Relaxed point defects in SnInI3 (R-3)

Each is one defect in a periodic cell, named by the atoms that it adds and removes. Nearby atoms may have rearranged, and its site needn't be the most stable one. Unless it was free, the lattice is the bulk crystal's, which may come from another functional.

One interstitial H atom (HI30In10Sn10, charge +1), relaxed in r2SCAN+rVV10:
51
Lattice="0 -9.1225 -7.9808 11.8505 -6.8419 0 -3.9502 -11.4031 7.9808" pbc="T T T"
In 3.953 -11.2 -7.644
I 9.27 -15.67 -6.003
I 5.343 -13.786 -5.913
I 1.21 -11.486 -5.802
Sn 3.765 -16.06 -4.268
Sn 0.049 -9.019 -4.176
Sn -0.031 -13.788 -4.059
Sn 7.846 -13.696 -3.967
Sn 3.941 -6.726 -3.832
I 2.43 -18.445 -2.745
I -1.29 -11.403 -2.584
I 6.606 -11.211 -2.334
I -1.666 -15.809 -2.11
I 10.38 -13.938 -2.068
I 2.398 -8.997 -2.098
I 2.755 -4.422 -2.074
I 2.387 -14.148 -2.005
I 10.402 -8.87 -2.033
I 6.431 -20.537 -1.929
I 6.159 -16.196 -1.945
I 6.482 -6.989 -1.881
In 3.814 -11.514 -0.442
In -0.072 -4.55 -0.33
In 8.267 -18.27 -0.142
In 0.527 -17.601 -0.063
H 2.743 -16.87 0.011
In -0.136 -9.356 0.14
In 7.749 -22.866 0.257
In 4.36 -16.246 0.257
In 7.93 -9.164 0.287
I 5.262 -13.982 1.622
I 1.408 -6.804 1.776
I 5.536 -18.273 1.928
I 1.535 -20.019 1.959
I -2.308 -18.232 2.028
I 1.485 -11.686 1.97
I 9.301 -11.685 2.02
I -2.543 -13.659 2.114
I 5.119 -9.21 2.054
I 5.147 -22.883 2.455
I 9.294 -15.866 2.452
I 1.402 -15.804 2.671
Sn 3.919 -20.341 4.049
Sn 7.837 -13.634 3.991
Sn 3.966 -11.496 3.969
Sn -0.052 -13.503 4.06
Sn 8.104 -18.156 4.239
I 6.547 -15.956 5.703
I 2.483 -13.346 5.98
I -1.448 -11.207 6.163
In 3.895 -15.802 7.768

One interstitial H atom (HI30In10Sn10, charge -1), loosely relaxed in r2SCAN+rVV10:
51
Lattice="0 -9.1225 -7.9808 11.8505 -6.8419 0 -3.9502 -11.4031 7.9808" pbc="T T T"
In 3.969 -11.507 -7.905
I 9.366 -15.837 -6.027
I 5.316 -13.909 -5.917
I 1.248 -11.632 -5.925
H 2.611 -9.037 -4.464
Sn 0.686 -9.138 -4.202
Sn 3.815 -15.941 -4.086
Sn 3.757 -7.423 -4.097
Sn 7.943 -13.852 -3.971
Sn -0.03 -13.812 -3.934
I -1.234 -11.439 -2.487
I 6.59 -11.41 -2.409
I 2.572 -18.34 -2.347
I 2.707 -4.469 -2.294
I 6.336 -15.877 -2.118
I 10.414 -9.081 -2.068
I -1.593 -15.742 -2.031
I 6.479 -7.076 -1.961
I 6.468 -20.266 -1.934
I 10.246 -13.94 -1.948
I 2.449 -13.837 -1.919
I 2.291 -8.592 -1.471
In 8.159 -17.955 -0.258
In 0.051 -4.767 -0.306
In 0.017 -18.031 -0.237
In 3.985 -11.289 -0.241
In 7.647 -22.592 0.13
In 3.829 -16.135 0.244
In -0.406 -9.437 0.156
In 7.885 -9.16 0.239
I 1.568 -20.293 1.803
I 5.373 -13.614 1.866
I -2.487 -13.456 1.92
I 5.573 -18.364 2.075
I -2.572 -17.957 2.096
I 9.318 -11.647 2.108
I 1.526 -11.456 2.055
I 1.229 -6.965 2.1
I 5.179 -9.066 2.232
I 5.189 -22.846 2.312
I 1.291 -15.937 2.352
I 9.125 -15.824 2.565
Sn 0.014 -13.704 3.904
Sn 3.98 -20.467 3.978
Sn 7.735 -13.554 3.986
Sn 3.955 -11.415 4.009
Sn 7.945 -18.268 4.148
I 6.575 -16.012 5.774
I 2.57 -13.569 5.815
I -1.435 -11.43 6.132
In 3.929 -16.067 7.799

One interstitial H atom (HI30In10Sn10, atomic moments summing to 0.7 μB), relaxed in r2SCAN+rVV10:
51
Lattice="0 -9.1225 -7.9808 11.8505 -6.8419 0 -3.9502 -11.4031 7.9808" pbc="T T T"
In 3.893 -11.188 -7.694
I 9.355 -15.71 -6.097
I 5.375 -13.727 -5.935
I 1.226 -11.459 -5.752
Sn 3.847 -16.004 -4.255
Sn 0.023 -9.059 -4.116
Sn -0.043 -13.82 -3.99
Sn 7.86 -13.732 -3.972
Sn 3.967 -6.764 -3.774
I 2.49 -18.378 -2.752
I -1.334 -11.496 -2.483
I 6.661 -11.348 -2.329
I 6.332 -15.958 -2.247
I -1.52 -15.857 -2.108
I 2.434 -9.063 -2.081
I 10.448 -8.898 -2.088
I 2.728 -4.445 -2.096
I 10.363 -13.945 -1.992
I 6.429 -20.562 -1.892
I 2.409 -14.118 -1.892
I 6.502 -6.927 -1.847
In 3.984 -11.542 -0.343
In -0.045 -4.557 -0.266
In 8.031 -18.115 -0.207
In 0.454 -17.82 -0.086
H 2.349 -17.111 0.083
In 3.988 -16.16 0.135
In -0.098 -9.375 0.145
In 7.839 -22.86 0.243
In 7.934 -9.155 0.213
I 1.372 -6.82 1.769
I 5.378 -13.797 1.865
I 1.505 -20.114 2.002
I -2.487 -13.538 1.955
I 1.532 -11.71 1.99
I 5.442 -18.29 2.06
I 9.328 -11.612 2.091
I 5.169 -9.142 2.073
I -2.397 -18.283 2.18
I 5.233 -22.731 2.376
I 9.255 -15.851 2.394
I 1.384 -15.817 2.675
Sn 4.027 -11.501 3.935
Sn 4.004 -20.369 3.965
Sn 7.808 -13.649 3.959
Sn -0.062 -13.508 4.035
Sn 8.024 -18.189 4.117
I 6.558 -15.98 5.684
I 2.463 -13.323 5.946
I -1.458 -11.242 6.102
In 3.936 -15.758 7.778
